Relaxed structures: Nb3Os on amorphous ZrO2

The learned potential PET-MAD made the oxide and the electrode by melting and quenching. DFT then relaxed the atoms toward forces of 0.1 eV/Å.

A periodic stack of oxide and electrode (Nb53O84Os18Zr42), relaxed in r2SCAN:
197
Lattice="10.5 0 0 0 10.5 0 0 0 25.8178" pbc="T T T"
Zr 1.974 8.164 0.065
O 0.318 9.183 0.105
Zr 9.692 0.291 0.201
O 3.212 4.16 0.429
Zr 9.734 5.763 0.511
Zr 7.402 3.14 0.602
O 3.299 1.395 0.81
O 5.848 10.104 0.833
O 0.665 4.002 1.024
O 0.988 6.606 1.029
O 3.662 6.643 0.972
O 0.78 1.356 1.276
O 6.233 7.454 1.344
O 3.08 9.242 1.325
O 8.768 1.728 1.457
O 8.443 9.549 1.494
O 8.605 4.482 1.642
O 5.888 4.587 1.59
Zr 2.334 5.268 1.94
O 6.323 2.079 1.977
O 8.989 6.93 2.01
Zr 6.998 0.213 2.439
Zr 4.468 8.077 2.401
Zr 2.424 0.518 2.468
Zr 7.196 6.06 2.636
Zr 10.316 2.753 2.683
O 0.769 9.489 3.112
Zr 9.442 8.52 3.186
Zr 5.472 3.265 3.376
O 3.648 4.402 3.377
O 2.895 6.982 3.413
O 0.967 4.455 3.55
O 5.795 9.412 3.544
O 3.921 1.684 3.569
O 1.338 1.827 3.673
O 5.42 6.731 3.685
O 3.287 9.682 3.804
O 7.019 4.497 4.045
O 8.401 10.088 4.039
O 9.152 2.346 4.238
O 7.927 7.308 4.214
O 6.296 1.43 4.346
O 0.141 7.28 4.392
Zr 1.807 8.483 4.639
Zr 2.702 2.998 4.877
Zr 4.67 0.201 5.101
Zr 3.988 5.855 5.097
Zr 0.597 5.43 5.339
Zr 6.455 8.146 5.29
Zr 8.054 1.148 5.394
O 4.805 3.707 5.427
O 4.376 8.476 5.726
O 2.199 6.753 5.823
O 2.883 1.089 5.894
O 5.889 6.26 6.044
O 0.968 3.196 6.068
Zr 7.36 4.856 6.142
O 6.619 10.105 6.146
O 1.064 9.64 6.175
O 9.321 5.263 6.272
O 7.322 2.812 6.5
Zr 0.816 1.222 6.761
O 9.258 0.848 7.057
Nb 5.011 3.132 7.483
Nb 2.017 3.892 7.808
Nb 4.353 8.371 7.787
Nb 3.506 1.133 7.93
Nb 2.084 6.468 7.888
Os 6.599 7.063 7.993
Nb 1.646 9.076 8.051
Nb 6.248 10.034 8.232
Nb 8.181 2.836 8.38
Nb 9.714 5.584 8.361
Nb 9.424 10.413 8.981
Nb 4.439 5.299 9.053
Os 7.1 4.83 9.267
Os 8.178 8.22 9.614
Os 1.463 0.083 9.95
Nb 0.495 2.522 10.01
Nb 5.836 2.382 10.073
Nb 0.15 7.787 10.062
Nb 4.135 10.055 10.25
Os 1.542 5.204 10.266
Nb 3.183 2.782 10.377
Nb 2.854 7.577 10.412
Nb 5.724 7.433 10.467
Os 8.518 1.553 10.569
Nb 9.242 4.671 10.931
Nb 6.921 10.061 11.261
Os 6.408 4.729 11.712
Nb 3.744 5.5 11.969
Nb 8.172 7.176 12.043
Nb 9.672 10.021 12.043
Os 4.55 0.901 12.219
Os 1.887 1.354 12.438
Nb 0.482 6.648 12.542
Nb 1.796 9.313 12.455
Nb 7.109 2.443 12.59
Nb 1.483 4.038 12.605
Os 9.954 2.319 12.666
Nb 4.935 8.682 12.802
Nb 4.265 3.095 13.423
Nb 5.907 6.179 13.72
Nb 9.114 4.565 13.763
Os 7.589 8.974 13.839
Nb 2.883 7.203 14.055
Nb 3.374 0.176 14.616
Nb 6.018 0.646 14.61
Nb 10.252 8.316 14.592
Nb 0.535 0.273 14.824
Nb 8.703 1.841 14.884
Nb 1.37 2.711 15.037
Os 3.693 4.888 15.149
Nb 6.534 3.787 15.187
Nb 8.178 6.789 15.384
Nb 0.997 5.745 15.534
Nb 5.37 8.591 15.622
Os 2.033 8.62 16.024
Os 4.314 2.255 16.105
Nb 8.201 9.822 16.204
Os 9.636 4.215 16.415
Os 5.769 6.133 16.381
Os 7.133 2.128 17.064
Nb 3.392 6.859 17.133
Nb 2.471 0.789 17.218
Nb 2.332 3.97 17.386
Os 0.24 9.787 17.441
Nb 10.123 1.814 17.499
Nb 9.926 7.37 17.642
Nb 5.614 0.227 17.775
Nb 7.66 4.835 17.83
Nb 4.985 4.191 17.909
Nb 7.144 7.888 17.933
Nb 8.38 10.012 18.874
O 3.438 7.411 19.035
O 3.286 0.411 19.069
Zr 10.384 4.64 19.364
O 10.251 2.431 19.543
O 1.867 4.042 19.491
O 10.399 6.683 19.544
O 6.82 0.837 19.572
O 6.937 6.813 19.646
O 8.347 4.393 19.779
O 4.777 4.818 19.902
O 5.185 9.548 19.936
Zr 1.739 1.688 19.973
Zr 8.18 2.266 20.043
Zr 3.007 5.718 20.076
Zr 3.212 9.052 20.247
Zr 6.637 4.972 20.765
Zr 0.047 8.363 20.844
O 8.589 9.153 20.803
O 1.372 10.118 20.768
O 3.547 2.289 20.906
Zr 5.212 0.945 21.079
Zr 6.541 8.278 21.143
O 6.381 2.873 21.196
O 1.888 7.42 21.221
O 4.493 7.74 21.554
O 0.061 4.417 21.663
O 8.873 1.647 21.997
O 2.751 4.999 21.977
O 6.591 10.299 21.999
O 1.25 2.003 22.053
O 6.589 6.393 22.127
O 3.542 10.102 22.07
O 9.914 6.968 22.343
O 7.99 4.363 22.519
Zr 3.232 3.144 22.73
O 10.427 9.576 22.772
Zr 8.467 10.203 22.785
Zr 1.081 5.789 22.899
Zr 1.608 0.182 22.963
O 5.062 1.714 23.035
Zr 9.98 3.085 23.135
O 7.583 8.31 23.18
Zr 8.261 6.309 23.419
Zr 4.004 8.204 23.428
Zr 6.556 3.168 23.493
O 4.709 4.245 23.728
O 1.496 3.832 23.925
O 2.369 6.973 24.141
O 2.877 1.641 24.156
O 9.946 5.205 24.291
O 5.326 9.549 24.261
O 2.659 9.524 24.406
O 0.253 1.402 24.468
O 8.352 2.673 24.556
O 5.299 7.1 24.628
O 8.14 10.264 24.78
O 6.882 4.748 24.991
Zr 4.605 0.755 25.085
O 5.871 2.266 25.31
O 8.357 7.053 25.322
Zr 6.83 8.593 25.434
Zr 4.933 5.308 25.575
Zr 1.819 2.612 25.698

A periodic stack of oxide and electrode (Nb53O84Os18Zr42), relaxed in r2SCAN:
197
Lattice="10.5 0 0 0 10.5 0 0 0 26.4887" pbc="T T T"
O 7.883 6.103 0.022
Zr 6.252 4.774 0.195
Zr 6.738 8.085 0.316
Zr 4.045 9.93 0.297
Zr 7.964 1.365 0.568
O 5.413 6.475 0.814
Zr 3.847 2.527 0.888
O 1.858 2.783 1.009
O 7.424 9.962 1.054
O 7.445 3.453 1.192
O 10.207 4.589 1.18
O 9.872 2.118 1.267
Zr 9.462 6.444 1.287
O 2.266 10.333 1.426
O 5.054 1.072 1.637
O 5.031 8.752 1.644
O 2.463 7.529 1.697
O 4.649 4.212 1.803
O 10.439 10.138 1.912
O 7.916 7.723 2.004
Zr 1.071 1.462 2.392
Zr 4.212 7.056 2.485
O 7.907 1.316 2.724
Zr 8.952 3.482 2.737
Zr 8.574 9.482 2.693
O 10.308 7.718 2.81
Zr 1.591 8.778 2.978
O 3.038 2.309 3.226
O 8.957 5.531 3.182
Zr 5.986 0.836 3.548
O 0.193 2.732 3.763
Zr 4.189 4.098 3.76
O 2.86 5.671 3.794
O 6.855 9.523 3.839
O 3.484 8.439 3.886
O 5.414 5.888 4.042
O 1.493 0.138 4.125
O 5.653 2.798 4.4
Zr 9.649 6.88 4.585
O 8.415 3.417 4.715
O 9.413 9.365 4.705
O 4.381 0.309 4.809
O 1.101 7.897 5.101
Zr 2.776 1.509 5.224
O 7.149 0.908 5.41
O 0.085 5.308 5.413
O 2.993 3.665 5.513
O 7.942 7.337 5.539
Zr 2.093 5.75 5.72
Zr 10.155 3.24 5.771
Zr 3.883 8.975 5.793
Zr 6.05 6.518 5.867
Zr 7.617 9.542 5.891
O 3.87 6.912 6.144
Zr 0.454 9.861 6.086
Zr 6.871 2.776 6.151
O 5.791 8.655 6.23
O 0.703 1.493 6.26
O 6.856 4.824 6.585
O 2.517 10.272 6.557
O 8.797 2.534 7.126
O 9.242 10.087 7.196
O 1.173 3.895 7.298
Nb 3.379 3.602 7.565
Nb 3.783 6.353 8.173
Nb 3.161 0.565 8.397
Os 5.287 1.993 8.399
Nb 6.11 4.764 8.506
Nb 8.394 1.03 8.605
Nb 1.03 2.194 8.597
Nb 8.774 8.764 8.857
Nb 5.978 9.964 8.97
Os 8.643 3.7 9.137
Nb 0.868 4.976 9.058
Nb 1.356 7.78 9.266
Os 3.721 8.64 9.642
Os 9.057 6.335 9.711
Nb 6.234 7.291 9.778
Nb 3.553 2.979 10.279
Nb 6.778 2.292 10.521
Os 9.784 1.446 10.679
Os 10.236 9.11 10.793
Nb 1.817 0.318 10.873
Nb 3.598 5.741 10.89
Os 4.767 0.597 11.077
Nb 6.664 5.029 11.246
Os 1.274 3.616 11.323
Nb 9.354 4.26 11.431
Nb 7.742 10.259 11.451
Nb 0.712 6.46 11.783
Nb 8.27 7.393 11.929
Nb 5.357 8.821 12.041
Nb 2.771 7.973 12.088
Os 3.047 1.919 12.685
Nb 5.196 3.355 13.043
Nb 7.945 2.447 13.105
Nb 0.292 1.734 13.187
Nb 5.404 6.44 13.236
Nb 2.773 4.735 13.258
Nb 10.349 9.325 13.357
Nb 5.522 0.512 13.792
Nb 2.638 10.188 13.795
Nb 0.114 4.525 13.95
Os 7.338 8.719 13.972
Nb 7.56 4.851 14.167
Os 9.578 6.927 14.161
Os 8.409 0.497 14.645
Nb 1.857 7.144 14.727
Nb 4.513 8.194 15.2
Nb 2.722 2.37 15.272
Nb 4.617 5.047 15.543
Nb 6.167 2.421 15.667
Nb 9.237 3.052 15.715
Os 0.41 0.817 15.765
Nb 7.212 6.813 15.753
Nb 9.528 8.917 16.043
Os 1.656 4.6 16.109
Os 4.328 0.527 16.293
Nb 6.621 9.774 16.409
Nb 2.095 9.438 16.46
Nb 9.949 5.908 16.598
Nb 8.445 1.07 17.498
Nb 2.974 6.633 17.464
Nb 0.636 2.578 17.621
Nb 6.856 4.041 17.6
Nb 3.905 3.599 17.667
Os 5.744 6.858 17.737
Os 0.728 7.764 17.882
Nb 4.432 8.938 18.318
Nb 2.755 1.146 18.359
Nb 7.939 8.177 18.385
Nb 5.774 1.313 18.499
Os 8.357 5.737 18.601
Nb 0.193 10.181 18.604
O 3.034 5.06 19.039
O 5.414 3.37 19.296
Zr 0.723 5.22 19.364
O 1.038 3.2 19.694
O 3.363 1.669 20.288
O 9.47 5.45 20.305
O 8.02 8.67 20.318
O 4.126 8.928 20.305
Zr 8.06 0.196 20.444
Zr 3.113 7.068 20.495
O 10.324 0.022 20.635
O 6.102 1.01 20.714
O 8.715 2.187 20.806
Zr 3.427 3.819 20.772
Zr 6.841 3.15 20.899
O 4.529 5.77 21.027
O 1.817 5.411 21.225
Zr 0.188 2.273 21.329
Zr 8.334 6.834 21.365
Zr 4.158 0.156 21.477
O 7.335 4.868 21.812
O 2.235 8.119 22.061
O 5.122 3.551 22.169
O 6.503 7.365 22.185
O 9.868 7.861 22.237
Zr 0.628 9.453 22.246
O 2.15 3.009 22.293
O 2.253 0.249 22.389
O 10.197 3.877 22.484
O 7.672 10.152 22.777
Zr 5.517 5.64 22.856
O 10.429 1.109 23.009
O 4.459 9.212 23.004
O 7.502 2.459 23.059
O 4.362 1.368 23.249
Zr 1.465 4.913 23.353
O 3.419 5.628 23.412
O 8.519 6.211 23.437
Zr 8.598 4.23 23.73
Zr 6.351 8.764 23.682
Zr 2.39 1.591 24.003
Zr 3.21 7.741 23.952
Zr 8.73 0.804 24.087
O 1.312 6.848 24.129
Zr 5.723 2.486 24.182
O 0.062 9.319 24.23
O 5.175 7.057 24.35
O 6.575 4.512 24.486
Zr 9.806 7.343 24.464
O 1.908 3.488 24.786
O 10.26 5.018 24.88
O 7.857 8.317 25.013
O 9.076 2.706 25.183
O 6.867 1.268 25.298
O 1.065 1.144 25.505
O 2.606 9.032 25.5
O 5.502 9.282 25.577
O 3.688 1.217 25.762
O 9.23 0.18 25.941
O 4.906 3.439 25.86
Zr 0.304 3.318 26.145
Zr 0.644 9.816 26.255
O 10.298 7.819 26.468

A periodic stack of oxide and electrode (Nb53O84Os18Zr42), relaxed in r2SCAN:
197
Lattice="10.5 0 0 0 10.5 0 0 0 26.0937" pbc="T T T"
O 3.721 2.735 0.015
O 8.894 3.846 0.054
Zr 6.288 6.105 0.125
Zr 2.002 5.209 0.195
Zr 7.643 2.217 0.289
O 0.428 0.587 0.398
O 8.244 0.366 0.806
O 5.775 1.443 0.759
Zr 1.837 1.987 0.751
O 4.292 5.733 0.892
O 6.449 8.218 0.905
O 6.516 4.091 1.021
O 2.018 7.135 1.042
O 8.025 6.245 1.297
O 9.226 8.657 1.597
Zr 4.729 3.491 1.698
O 2.406 3.881 1.829
O 2.942 0.74 1.922
O 0.206 5.379 1.879
O 3.919 8.572 2.038
Zr 4.874 0.014 2.076
Zr 9.797 0.289 2.142
Zr 8.817 4.572 2.148
O 8.489 2.503 2.252
Zr 0.377 7.478 2.434
O 0.706 1.768 2.65
Zr 7.469 7.827 2.691
Zr 3.847 6.738 2.783
O 5.92 6.529 2.886
O 5.032 1.984 2.982
O 0.805 9.482 3.015
O 6.542 9.769 3.015
O 4.448 4.428 3.579
O 1.856 6.514 3.641
Zr 2.049 0.592 3.815
Zr 1.416 4.202 3.754
O 9.415 7.05 3.793
O 8.807 0.52 3.905
O 7.486 4.459 3.893
O 9.999 3.894 3.959
O 3.991 0.063 4.308
Zr 8.464 2.515 4.435
O 2.529 2.552 4.393
O 7.177 7.998 4.698
Zr 6.028 5.657 4.832
O 4.183 6.767 4.814
Zr 4.611 2.588 4.886
Zr 7.098 10.173 4.938
O 6.65 1.734 5.018
O 1.691 4.905 5.667
Zr 2.228 6.926 5.827
Zr 8.916 7.485 5.836
O 1.704 10.463 5.764
O 8.723 9.488 6.046
O 9.433 1.758 6.135
O 5.434 4.1 6.059
O 7.374 6.181 6.347
O 0.403 8.05 6.512
O 5.844 9.887 6.479
Zr 3.738 10.091 6.468
O 4.018 1.658 6.662
Zr 10.412 10.363 6.833
O 3.382 8.089 6.954
Nb 1.565 4.761 7.756
Nb 8.842 2.419 7.955
Nb 5.663 3.776 8.111
Nb 7.645 6.172 8.344
Nb 6.366 10.048 8.468
Nb 3.897 1.847 8.711
Nb 3.558 6.906 8.713
Nb 0.182 7.914 8.774
Os 9.669 4.705 8.88
Os 3.994 9.567 9.2
Os 9.484 0.445 9.449
Os 6.746 1.806 9.494
Nb 0.719 2.71 9.521
Os 3.374 4.233 9.494
Os 8.212 8.603 9.689
Os 5.734 5.569 9.942
Nb 1.608 0.105 9.959
Os 1.324 5.983 10.058
Nb 7.985 3.785 10.588
Nb 5.75 8.02 10.586
Nb 8.882 6.49 10.807
Nb 2.497 8.382 11.1
Nb 5.267 3.18 11.342
Nb 4.601 0.251 11.39
Nb 7.49 0.216 11.465
Nb 2.667 2.478 11.476
Nb 3.473 5.946 11.802
Nb 10.225 9.201 11.814
Nb 10.189 1.466 11.987
Nb 0.107 4.164 11.981
Os 0.384 6.784 12.494
Nb 6.164 5.758 12.586
Nb 7.828 8.18 12.741
Os 2.399 0.037 12.808
Nb 7.508 2.481 13.121
Nb 4.683 8.293 13.246
Nb 8.752 5.444 13.586
Os 1.375 2.564 13.691
Nb 3.659 4.326 14.034
Nb 1.937 8.046 13.982
Nb 4.481 1.984 14.081
Nb 6.026 10.278 14.422
Nb 8.6 10.395 14.402
Nb 0.607 0.205 14.748
Nb 9.574 2.943 14.901
Nb 1.042 5.314 14.941
Nb 6.674 4.452 14.996
Nb 9.927 7.913 15.085
Nb 7.124 7.461 15.179
Nb 3.324 10.03 15.317
Nb 4.156 6.623 15.46
Os 6.986 1.72 15.899
Nb 2.263 2.632 15.97
Os 9.094 5.522 16.225
Os 9.535 1.229 16.73
Nb 5.115 3.609 16.742
Os 1.99 8.297 16.778
Os 4.97 8.643 16.788
Os 4.599 0.981 16.905
Nb 7.346 9.686 17.175
Nb 2.791 4.983 17.316
Os 1.714 0.698 17.467
Nb 6.251 6.274 17.456
Nb 7.872 3.639 17.556
Nb 10.384 9.406 17.73
Nb 0.168 3.31 17.778
Nb 0.555 6.414 17.815
Nb 8.594 7.448 18.034
Nb 3.298 2.521 18.623
Nb 3.462 9.937 18.85
Nb 3.368 7.147 18.911
Zr 6.174 1.324 19.126
O 7.336 10.098 19.345
O 5.366 6.505 19.375
O 7.365 3.007 19.488
O 3.264 4.684 19.527
Zr 5.474 4.468 19.812
O 1.359 6.754 19.815
O 0.238 9.665 19.867
O 0.203 2.987 19.957
O 8.011 7.708 20.042
Zr 5.94 8.424 19.964
O 4.719 2.509 20.197
O 5.062 10.3 20.297
Zr 1.33 4.72 20.395
Zr 0.899 1.08 20.673
Zr 8.887 9.555 20.696
O 2.633 10.248 20.797
Zr 8.799 3.314 20.921
O 9.726 5.165 20.909
O 3.598 7.546 21.105
Zr 1.605 8.457 21.095
O 9.174 1.19 21.24
O 7.15 4.756 21.271
O 2.357 2.185 21.61
Zr 4.165 1.131 21.677
Zr 8.282 6.434 21.672
O 6.383 1.871 21.931
O 4.79 4.903 21.95
O 9.838 7.949 21.862
O 6.269 7.445 21.957
O 2.222 4.934 22.158
O 7.518 9.732 22.245
O 0.646 10.271 22.419
Zr 3.641 6.328 22.763
O 1.784 7.419 22.872
O 0.373 3.274 22.958
O 8.28 3.335 22.979
Zr 6.124 3.801 23.03
Zr 7.802 1.083 23.157
O 4.285 2.595 23.342
O 4.627 10.403 23.273
O 9.097 5.98 23.48
Zr 5.989 8.742 23.47
Zr 2.298 3.333 23.577
Zr 0.067 7.466 23.866
Zr 0.529 0.204 24.413
Zr 9.766 4.18 24.356
O 4.332 7.652 24.375
O 9.295 1.421 24.513
O 3.006 5.1 24.532
O 6.193 5.109 24.51
O 2.248 1.313 24.631
O 6.565 2.291 24.568
O 7.12 7.61 24.704
O 9.585 9.048 24.651
O 6.847 10.282 24.661
Zr 4.736 1.253 24.972
O 1.605 8.942 25.013
O 0.416 5.93 25.136
O 1.079 3.496 25.485
Zr 3.232 8.422 25.941
Zr 7.98 9.081 25.899
O 4.259 10.093 26.084

A periodic stack of oxide and electrode (Nb53O84Os18Zr42), relaxed in r2SCAN:
197
Lattice="10.5 0 0 0 10.5 0 0 0 26.3159" pbc="T T T"
Zr 7.265 5.649 0.279
Zr 9.278 8.895 0.261
Zr 10.189 4.01 0.446
O 2.754 0.332 0.512
Zr 3.917 7.258 0.472
O 5.107 9.009 0.467
O 8.764 2.365 0.65
O 1.286 2.609 0.78
Zr 6.591 2.414 0.962
O 7.844 7.668 1.061
O 2.182 8.108 1.085
O 0.203 10.424 1.058
O 1.153 5.122 1.212
O 5.601 6.384 1.173
O 5.543 0.801 1.593
O 8.881 5.272 1.615
O 8.25 10.121 1.71
O 10.265 7.905 1.849
O 6.569 4.244 1.891
O 3.45 3.53 1.952
Zr 6.359 9.538 2.049
Zr 1.969 9.791 2.193
Zr 9.545 1.161 2.417
O 3.47 6.482 2.441
Zr 1.37 6.611 2.568
O 10.133 3.208 2.713
O 7.603 2.037 2.899
Zr 1.874 3.126 2.977
Zr 8.675 7.263 3.037
O 3.689 10.148 3.109
Zr 8.237 3.97 3.159
O 6.337 7.848 3.243
O 1.067 0.99 3.31
Zr 5.221 6.065 3.276
O 1.802 8.34 3.839
O 1.874 4.939 3.907
O 7.55 5.755 3.936
O 10.265 6.299 3.983
O 6.268 10.323 4.018
O 9.252 0.85 4.427
O 2.974 2.403 4.647
O 8.46 8.473 4.617
Zr 4.088 0.682 4.729
O 5.406 4.721 4.784
O 4.479 7.309 4.894
O 5.483 2.082 5.046
O 8.052 3.401 5.117
Zr 7.365 1.374 5.192
Zr 6.285 8.61 5.247
Zr 0.543 0.994 5.505
Zr 0.756 5.116 5.61
Zr 2.822 8.298 5.611
O 0.565 3.07 5.665
O 2.247 10.358 5.831
Zr 4.27 3.557 6.048
Zr 7.202 5.075 5.977
O 4.53 9.535 5.96
O 9.345 5.641 6.369
O 1.136 7.197 6.415
O 7.167 7.15 6.398
Zr 9.444 7.83 6.384
O 10.106 9.868 6.488
O 6.911 10.292 6.515
O 2.585 4.629 6.634
O 5.513 5.08 7.36
Nb 1.447 3.072 7.747
Nb 5.089 9.913 7.911
Nb 2.367 0.457 8.263
Os 7.203 1.005 8.268
Os 4.358 2.072 8.343
Nb 9.307 5.275 8.422
Nb 6.316 6.854 8.366
Nb 9.6 10.348 8.362
Nb 6.745 3.589 8.525
Os 9.506 2.636 8.63
Nb 1.409 7.083 8.55
Nb 3.784 5.09 8.717
Os 9.18 7.881 9.05
Os 3.693 8.278 9.284
Os 1.023 4.683 9.726
Os 1.033 9.16 9.955
Nb 6.994 9.075 10.068
Nb 5.561 1.153 10.486
Nb 2.91 2.793 10.483
Os 8.113 1.46 10.604
Nb 0.401 1.568 10.556
Os 7.658 6.104 10.582
Nb 5.411 3.898 10.763
Nb 5.128 6.624 10.976
Nb 8.923 3.856 11.057
Os 2.786 0.046 11.2
Nb 10.213 6.797 11.247
Os 9.251 9.725 11.255
Nb 2.515 7.021 11.379
Nb 4.918 9.22 11.894
Os 0.918 4.139 12.232
Nb 7.211 0.115 12.818
Nb 7.5 7.927 12.765
Nb 0.596 9.258 12.816
Nb 1.891 1.667 13.011
Os 7.151 2.676 12.956
Nb 6.625 5.129 12.963
Nb 4.668 1.646 13.052
Nb 3.413 4.358 13.152
Nb 9.576 1.806 13.468
Nb 9.323 5.529 13.499
Os 4.541 7.013 13.466
Nb 1.51 6.45 13.941
Nb 3.055 9.439 13.881
Nb 0.691 3.482 14.979
Nb 5.599 9.533 15.092
Nb 8.681 9.535 15.072
Nb 5.241 4.237 15.183
Nb 6.861 6.775 15.228
Nb 0.851 0.447 15.28
Nb 6.936 1.588 15.435
Nb 3.53 1.881 15.471
Nb 8.262 3.983 15.514
Os 1.046 8.29 15.707
Nb 3.821 7.116 15.833
Nb 9.83 6.408 16.13
Nb 2.56 4.502 16.566
Os 9.502 1.639 16.687
Nb 2.886 9.718 16.781
Os 7.878 8.271 17.176
Os 4.992 0.481 17.352
Nb 1.676 1.875 17.653
Nb 5.515 2.932 17.665
Nb 7.52 5.737 17.731
Nb 10.336 9.459 17.717
Nb 0.081 4.136 17.751
Nb 4.715 5.415 17.834
Nb 1.662 6.899 17.863
Nb 5.376 8.277 17.906
Nb 7.515 0.162 18.064
Nb 8.154 2.948 18.454
O 8.033 4.959 19.506
O 2.522 2.034 19.645
O 0.109 9.965 19.641
O 4.4 8.805 19.686
Zr 3.671 0.323 19.844
O 0.424 4.523 19.775
Zr 2.425 4.076 19.893
O 4.142 5.305 19.901
O 2.087 6.897 19.867
O 7.756 0.101 20.2
O 6.049 7.127 20.245
Zr 6.147 5.031 20.514
O 8.658 2.612 20.58
Zr 0.834 8.32 20.738
Zr 6.346 9.104 20.74
Zr 3.912 7.163 20.879
Zr 9.776 0.801 20.969
O 5.29 0.505 21.089
Zr 9.358 5.002 21.08
O 2.471 9.595 21.213
Zr 6.831 1.872 21.398
O 5.565 3.436 21.618
O 10.117 6.771 21.805
O 0.684 1.815 21.908
O 2.389 4.348 22.027
O 7.543 5.255 22.076
O 10.283 9.523 22.056
O 4.854 8.561 22.206
O 4.874 5.94 22.409
O 2.37 7.33 22.5
O 7.385 8.565 22.48
O 8.444 0.757 22.737
O 9.99 4.299 22.831
Zr 1.213 3.187 23.201
Zr 3.06 9.206 23.237
O 7.222 2.747 23.26
Zr 8.955 9.389 23.518
Zr 6.186 4.46 23.594
Zr 3.29 5.761 23.76
Zr 10.274 6.107 23.91
Zr 5.989 8.212 24.028
O 4.329 4.102 24.209
O 4.732 10.051 24.215
O 1.737 10.127 24.327
O 1.388 5.107 24.432
O 3.898 7.65 24.598
Zr 8.315 1.907 24.719
O 2.356 2.308 24.698
O 6.454 6.316 24.733
O 10.026 7.986 24.737
O 10.308 2.664 24.906
O 9.535 0.137 25.132
O 7.552 8.93 25.05
O 9.238 5.375 25.422
Zr 1.025 0.956 25.65
O 6.792 1.059 25.637
O 7.055 3.83 25.567
O 3.366 5.566 25.928
Zr 4.623 0.443 26.016
O 4.735 2.475 26.232
Zr 3.109 3.591 26.265
